Relaxed crystal structures

Ba3SnO5 (Amm2), relaxed in r2SCAN:
{"group": "Amm2", "cell": {"a": 9.379, "b": 5.824, "c": 5.833}, "sites": [["Sn", "2a", 0, 0, 0], ["O", "4d", 0, 0.2495, 0.2506], ["O", "4c", 0.2215, 0, 0.9996], ["Ba", "4c", 0.2104, 0, 0.5002], ["Ba", "2b", 0.5, 0, 0.0077], ["O", "2b", 0.5, 0, 0.4825]]}
